Relaxed structures: Cs2LiSb

Films of Cs2LiSb with (010) faces were cut to different thicknesses. Each has the bulk's composition, and bare surfaces. Indices refer to the conventional cell of the ordered crystal (Cmcm). The in-plane lattice was held at the bulk's, and all atoms relaxed.

The (010) surface of Cs2LiSb (Cmcm), 8.7 Å film, relaxed in HSE06:
16
Lattice="6.7842 0 0 0 11.719 0 0 0 21.5725" pbc="T T F"
Cs 5.088 2.802 6.669
Cs 5.088 8.917 6.669
Sb 5.088 5.86 8.526
Sb 5.088 0 9.106
Cs 1.696 2.465 9.539
Cs 1.696 9.254 9.539
Li 0.206 5.86 10.283
Li 3.186 5.86 10.283
Li 3.598 0 11.29
Li 6.578 0 11.29
Cs 5.088 3.395 12.033
Cs 5.088 8.324 12.033
Sb 1.696 5.86 12.466
Sb 1.696 0 13.047
Cs 1.696 3.057 14.903
Cs 1.696 8.662 14.903

The (010) surface of Cs2LiSb (Cmcm), 8.7 Å film, relaxed in PBEsol:
16
Lattice="6.6263 0 0 0 11.5176 0 0 0 21.5725" pbc="T T F"
Cs 4.97 2.739 6.669
Cs 4.97 8.779 6.669
Sb 4.97 5.759 8.496
Sb 4.97 0 9.09
Cs 1.657 2.451 9.52
Cs 1.657 9.067 9.52
Li 0.187 5.759 10.296
Li 3.126 5.759 10.296
Li 3.5 0 11.277
Li 6.439 0 11.277
Cs 4.97 3.308 12.052
Cs 4.97 8.21 12.052
Sb 1.657 5.759 12.483
Sb 1.657 0 13.077
Cs 1.657 3.02 14.904
Cs 1.657 8.497 14.904

The (010) surface of Cs2LiSb (Cmcm), 8.7 Å film, relaxed in r2SCAN:
16
Lattice="6.7723 0 0 0 11.731 0 0 0 21.5725" pbc="T T F"
Cs 5.079 2.798 6.646
Cs 5.079 8.933 6.646
Sb 5.079 5.866 8.521
Sb 5.079 0 9.096
Cs 1.693 2.515 9.506
Cs 1.693 9.216 9.506
Li 0.182 5.866 10.308
Li 3.204 5.866 10.308
Li 3.568 0 11.264
Li 6.591 0 11.264
Cs 5.079 3.351 12.066
Cs 5.079 8.38 12.066
Sb 1.693 5.866 12.477
Sb 1.693 0 13.051
Cs 1.693 3.068 14.926
Cs 1.693 8.663 14.926

The (010) surface of Cs2LiSb (Cmcm), 13.1 Å film, relaxed in HSE06:
24
Lattice="6.7842 0 0 0 11.719 0 0 0 25.9398" pbc="T T F"
Cs 5.088 2.443 6.643
Cs 5.088 9.276 6.643
Sb 5.088 5.86 6.954
Li 0.187 5.86 8.745
Li 3.205 5.86 8.745
Cs 1.696 2.151 9.971
Cs 1.696 9.568 9.971
Sb 5.088 0 10.791
Sb 1.696 5.86 10.929
Cs 5.088 3.963 11.607
Cs 5.088 7.756 11.607
Li 0 0 12.97
Li 3.392 0 12.97
Cs 1.696 3.963 14.333
Cs 1.696 7.756 14.333
Sb 5.088 5.86 15.01
Sb 1.696 0 15.149
Cs 5.088 2.151 15.969
Cs 5.088 9.568 15.969
Li 3.579 5.86 17.195
Li 6.597 5.86 17.195
Sb 1.696 5.86 18.985
Cs 1.696 2.443 19.297
Cs 1.696 9.276 19.297

The (010) surface of Cs2LiSb (Cmcm), 13.1 Å film, relaxed in PBEsol:
24
Lattice="6.6263 0 0 0 11.5176 0 0 0 25.9398" pbc="T T F"
Cs 4.97 2.351 6.815
Cs 4.97 9.166 6.815
Sb 4.97 5.759 6.974
Li 0.173 5.759 8.803
Li 3.14 5.759 8.803
Cs 1.657 2.12 9.986
Cs 1.657 9.398 9.986
Sb 4.97 0 10.763
Sb 1.657 5.759 11.002
Cs 4.97 3.881 11.637
Cs 4.97 7.636 11.637
Li 0 0 12.97
Li 3.313 0 12.97
Cs 1.657 3.881 14.303
Cs 1.657 7.636 14.303
Sb 4.97 5.759 14.938
Sb 1.657 0 15.177
Cs 4.97 2.12 15.954
Cs 4.97 9.398 15.954
Li 3.487 5.759 17.136
Li 6.453 5.759 17.136
Sb 1.657 5.759 18.965
Cs 1.657 2.351 19.125
Cs 1.657 9.166 19.125

The (010) surface of Cs2LiSb (Cmcm), 13.1 Å film, relaxed in r2SCAN:
24
Lattice="6.7723 0 0 0 11.731 0 0 0 25.9398" pbc="T T F"
Cs 5.079 2.412 6.7
Cs 5.079 9.319 6.7
Sb 5.079 5.866 6.949
Li 0.186 5.866 8.741
Li 3.201 5.866 8.741
Cs 1.693 2.157 9.952
Cs 1.693 9.574 9.952
Sb 5.079 0 10.78
Sb 1.693 5.866 10.93
Cs 5.079 3.967 11.617
Cs 5.079 7.764 11.617
Li 0 0 12.97
Li 3.386 0 12.97
Cs 1.693 3.967 14.323
Cs 1.693 7.764 14.323
Sb 5.079 5.866 15.01
Sb 1.693 0 15.159
Cs 5.079 2.157 15.988
Cs 5.079 9.574 15.988
Li 3.572 5.866 17.199
Li 6.587 5.866 17.199
Sb 1.693 5.866 18.991
Cs 1.693 2.412 19.24
Cs 1.693 9.319 19.24

The (010) surface of Cs2LiSb (Cmcm), 17.5 Å film, relaxed in HSE06:
32
Lattice="6.7842 0 0 0 11.719 0 0 0 30.307" pbc="T T F"
Cs 5.088 2.421 6.767
Cs 5.088 9.298 6.767
Sb 5.088 5.86 7.438
Li 0.214 5.86 9.153
Li 3.178 5.86 9.153
Cs 1.696 2.251 9.795
Cs 1.696 9.468 9.795
Sb 5.088 0 10.034
Sb 1.696 5.86 11.348
Cs 5.088 3.854 11.745
Cs 5.088 7.865 11.745
Li 3.488 0 12.25
Li 6.689 0 12.25
Sb 1.696 0 14.246
Cs 1.696 3.955 14.573
Cs 1.696 7.764 14.573
Cs 5.088 1.905 15.734
Cs 5.088 9.814 15.734
Sb 5.088 5.86 16.061
Li 0.096 5.86 18.057
Li 3.297 5.86 18.057
Cs 1.696 2.005 18.562
Cs 1.696 9.714 18.562
Sb 5.088 0 18.959
Sb 1.696 5.86 20.273
Cs 5.088 3.608 20.512
Cs 5.088 8.111 20.512
Li 3.606 0 21.154
Li 6.57 0 21.154
Sb 1.696 0 22.869
Cs 1.696 3.438 23.54
Cs 1.696 8.281 23.54

The (010) surface of Cs2LiSb (Cmcm), 17.5 Å film, relaxed in PBEsol:
32
Lattice="6.6263 0 0 0 11.5176 0 0 0 30.307" pbc="T T F"
Cs 4.97 2.342 6.884
Cs 4.97 9.176 6.884
Sb 4.97 5.759 7.463
Li 0.185 5.759 9.239
Li 3.128 5.759 9.239
Cs 1.657 2.231 9.841
Cs 1.657 9.286 9.841
Sb 4.97 0 10.113
Sb 1.657 5.759 11.437
Cs 4.97 3.778 11.878
Cs 4.97 7.739 11.878
Li 3.389 0 12.334
Li 6.55 0 12.334
Sb 1.657 0 14.374
Cs 1.657 3.885 14.597
Cs 1.657 7.632 14.597
Cs 4.97 1.874 15.71
Cs 4.97 9.644 15.71
Sb 4.97 5.759 15.933
Li 0.076 5.759 17.973
Li 3.237 5.759 17.973
Cs 1.657 1.98 18.429
Cs 1.657 9.537 18.429
Sb 4.97 0 18.87
Sb 1.657 5.759 20.194
Cs 4.97 3.528 20.466
Cs 4.97 7.99 20.466
Li 3.498 0 21.068
Li 6.441 0 21.068
Sb 1.657 0 22.844
Cs 1.657 3.417 23.424
Cs 1.657 8.101 23.424

The (010) surface of Cs2LiSb (Cmcm), 17.5 Å film, relaxed in r2SCAN:
32
Lattice="6.7723 0 0 0 11.731 0 0 0 30.307" pbc="T T F"
Cs 5.079 2.401 6.789
Cs 5.079 9.33 6.789
Sb 5.079 5.866 7.441
Li 0.195 5.866 9.182
Li 3.191 5.866 9.182
Cs 1.693 2.276 9.778
Cs 1.693 9.455 9.778
Sb 5.079 0 10.058
Sb 1.693 5.866 11.374
Cs 5.079 3.858 11.843
Cs 5.079 7.873 11.843
Li 3.467 0 12.262
Li 6.691 0 12.262
Sb 1.693 0 14.277
Cs 1.693 3.963 14.598
Cs 1.693 7.768 14.598
Cs 5.079 1.903 15.709
Cs 5.079 9.828 15.709
Sb 5.079 5.866 16.03
Li 0.081 5.866 18.045
Li 3.305 5.866 18.045
Cs 1.693 2.007 18.464
Cs 1.693 9.724 18.464
Sb 5.079 0 18.933
Sb 1.693 5.866 20.249
Cs 5.079 3.589 20.529
Cs 5.079 8.142 20.529
Li 3.582 0 21.125
Li 6.577 0 21.125
Sb 1.693 0 22.866
Cs 1.693 3.464 23.518
Cs 1.693 8.267 23.518

The (010) surface of Cs2LiSb (Cmcm), 21.8 Å film, relaxed in HSE06:
40
Lattice="6.7842 0 0 0 11.719 0 0 0 34.6743" pbc="T T F"
Cs 5.088 2.408 6.761
Cs 5.088 9.311 6.761
Sb 5.088 5.86 7.133
Li 0.187 5.86 8.898
Li 3.205 5.86 8.898
Cs 1.696 2.207 9.835
Cs 1.696 9.512 9.835
Sb 5.088 0 10.408
Sb 1.696 5.86 11.076
Cs 5.088 3.926 11.705
Cs 5.088 7.793 11.705
Li 3.44 0 12.623
Li 6.737 0 12.623
Cs 1.696 3.942 14.333
Cs 1.696 7.777 14.333
Sb 1.696 0 14.729
Sb 5.088 5.86 15.311
Cs 5.088 1.964 16.035
Cs 5.088 9.755 16.035
Li 0 5.86 17.337
Li 3.392 5.86 17.337
Cs 1.696 1.964 18.639
Cs 1.696 9.755 18.639
Sb 1.696 5.86 19.364
Sb 5.088 0 19.946
Cs 5.088 3.942 20.341
Cs 5.088 7.777 20.341
Li 0.047 0 22.051
Li 3.345 0 22.051
Cs 1.696 3.926 22.97
Cs 1.696 7.793 22.97
Sb 5.088 5.86 23.598
Sb 1.696 0 24.266
Cs 5.088 2.207 24.839
Cs 5.088 9.512 24.839
Li 3.579 5.86 25.776
Li 6.597 5.86 25.776
Sb 1.696 5.86 27.542
Cs 1.696 2.408 27.913
Cs 1.696 9.311 27.913

The (010) surface of Cs2LiSb (Cmcm), 21.8 Å film, relaxed in PBEsol:
40
Lattice="6.6263 0 0 0 11.5176 0 0 0 34.6743" pbc="T T F"
Cs 4.97 2.327 6.909
Cs 4.97 9.19 6.909
Sb 4.97 5.759 7.185
Li 0.167 5.759 9.002
Li 3.146 5.759 9.002
Cs 1.657 2.176 9.9
Cs 1.657 9.341 9.9
Sb 4.97 0 10.463
Sb 1.657 5.759 11.193
Cs 4.97 3.841 11.811
Cs 4.97 7.676 11.811
Li 3.354 0 12.697
Li 6.585 0 12.697
Cs 1.657 3.864 14.379
Cs 1.657 7.654 14.379
Sb 1.657 0 14.83
Sb 4.97 5.759 15.289
Cs 4.97 1.929 16.079
Cs 4.97 9.589 16.079
Li 0 5.759 17.337
Li 3.313 5.759 17.337
Cs 1.657 1.929 18.595
Cs 1.657 9.589 18.595
Sb 1.657 5.759 19.385
Sb 4.97 0 19.844
Cs 4.97 3.864 20.295
Cs 4.97 7.654 20.295
Li 0.041 0 21.977
Li 3.272 0 21.977
Cs 1.657 3.841 22.863
Cs 1.657 7.676 22.863
Sb 4.97 5.759 23.481
Sb 1.657 0 24.211
Cs 4.97 2.176 24.774
Cs 4.97 9.341 24.774
Li 3.48 5.759 25.672
Li 6.459 5.759 25.672
Sb 1.657 5.759 27.489
Cs 1.657 2.327 27.766
Cs 1.657 9.19 27.766

The (010) surface of Cs2LiSb (Cmcm), 21.8 Å film, relaxed in r2SCAN:
40
Lattice="6.7723 0 0 0 11.731 0 0 0 34.6743" pbc="T T F"
Cs 5.079 2.382 6.798
Cs 5.079 9.35 6.798
Sb 5.079 5.866 7.142
Li 0.182 5.866 8.913
Li 3.205 5.866 8.913
Cs 1.693 2.217 9.824
Cs 1.693 9.514 9.824
Sb 5.079 0 10.413
Sb 1.693 5.866 11.093
Cs 5.079 3.927 11.745
Cs 5.079 7.804 11.745
Li 3.432 0 12.63
Li 6.727 0 12.63
Cs 1.693 3.947 14.348
Cs 1.693 7.784 14.348
Sb 1.693 0 14.743
Sb 5.079 5.866 15.317
Cs 5.079 1.959 16.062
Cs 5.079 9.772 16.062
Li 0 5.866 17.337
Li 3.386 5.866 17.337
Cs 1.693 1.959 18.612
Cs 1.693 9.772 18.612
Sb 1.693 5.866 19.358
Sb 5.079 0 19.932
Cs 5.079 3.947 20.326
Cs 5.079 7.784 20.326
Li 0.046 0 22.044
Li 3.341 0 22.044
Cs 1.693 3.927 22.93
Cs 1.693 7.804 22.93
Sb 5.079 5.866 23.581
Sb 1.693 0 24.261
Cs 5.079 2.217 24.851
Cs 5.079 9.514 24.851
Li 3.568 5.866 25.761
Li 6.591 5.866 25.761
Sb 1.693 5.866 27.533
Cs 1.693 2.382 27.876
Cs 1.693 9.35 27.876
